Relaxed structures from a DFT study of the gas-phase reaction HfCl4 + Si(NH2)3 → HfCl3 + SiCl(NH2)3; second reactant: a molecular model of a K centre, surface modeled: silicon nitride

They can include metastable forms and fragments. Learned potentials proposed many of the starting structures.

The reactants' complex (4 Cl, 6 H, 1 Hf, 3 N and 1 Si atoms, doublet), relaxed in ωB97X-D3(BJ):
15
pbc="F F F"
Hf -0.666 1.438 0.686
Cl 0.526 3.429 1.083
Cl -2.657 1.526 1.94
Cl 0.596 -0.002 2.183
Cl -1.601 2.032 -1.47
N 1.02 0.638 -0.797
H 1.002 1.242 -1.612
H 1.953 0.631 -0.395
Si 0.313 -0.981 -1.007
N -1.243 -0.708 -0.184
H -1.458 -1.395 0.533
H -2.05 -0.572 -0.784
N 1.251 -2.158 -0.237
H 1.516 -3.021 -0.681
H 1.498 -2.098 0.741
